Relaxed point defects in Cu4TiS4 (I-42m)

Each is one defect in a periodic cell, named by the atoms that it adds and removes. Nearby atoms may have rearranged, and its site needn't be the most stable one. Unless it was free, the lattice is the bulk crystal's, which may come from another functional.

One Cu vacancy (Cu31S32Ti8), relaxed in r2SCAN:
71
Lattice="-10.8275 0 0 0 -10.8275 0 16.2413 16.2413 10.5503" pbc="T T T"
Cu -5.418 -8.12 0.002
Cu -8.12 -5.418 0.002
Cu -2.708 -5.41 0.002
Cu -5.41 -2.708 0.002
Ti 0 0 0.123
S -4.093 -6.734 1.321
S 1.315 -6.736 1.314
S -6.734 -4.093 1.321
S -1.315 -4.091 1.314
S 1.382 -1.382 1.254
S -4.091 -1.315 1.314
S -6.736 1.315 1.314
S -1.382 1.382 1.254
Cu -2.71 -2.71 2.543
Cu 2.71 2.71 2.543
Cu 2.686 -2.686 2.555
Cu -2.686 2.686 2.555
Cu -5.414 -5.414 2.724
Cu 0 -5.414 2.723
Cu -5.414 0 2.723
S -4.039 -4.039 3.952
S 1.388 -4.032 3.96
S -1.419 -1.419 3.959
S 4.032 -1.388 3.96
S -4.032 1.388 3.96
S 1.419 1.419 3.959
S -1.388 4.032 3.96
S 4.039 4.039 3.952
Cu -0.013 -2.697 5.255
Cu -2.697 -0.013 5.255
Cu 2.697 0.013 5.255
Cu 0.013 2.697 5.255
Ti 2.719 2.719 5.278
Cu 5.421 2.714 5.283
Ti 8.122 2.706 5.283
Cu 2.714 5.421 5.283
Cu 8.113 5.407 5.283
Ti 2.706 8.122 5.283
Cu 5.407 8.113 5.283
Ti 8.109 8.109 5.278
S 4.032 1.39 6.604
S 9.447 1.381 6.586
S 1.39 4.032 6.604
S 6.797 4.03 6.611
S 4.03 6.797 6.611
S 9.438 6.796 6.604
S 1.381 9.447 6.586
S 6.796 9.438 6.604
Cu 10.828 5.414 7.805
Cu 5.414 10.828 7.805
Cu 10.828 10.828 7.818
Cu 5.414 5.414 7.889
Cu 2.727 2.727 8.016
Cu 8.129 2.699 8.004
Cu 2.699 8.129 8.004
Cu 8.101 8.101 8.016
S 9.524 4.083 9.21
S 12.131 6.744 9.21
S 4.083 9.524 9.21
S 9.505 9.505 9.226
S 6.744 12.131 9.21
S 12.15 12.15 9.226
S 4.102 4.102 9.272
S 6.725 6.725 9.272
Cu 8.126 5.378 10.526
Ti 10.828 5.414 10.539
Cu 13.529 5.45 10.526
Cu 5.378 8.126 10.526
Ti 5.414 10.828 10.539
Ti 10.828 10.828 10.549
Cu 5.45 13.529 10.526
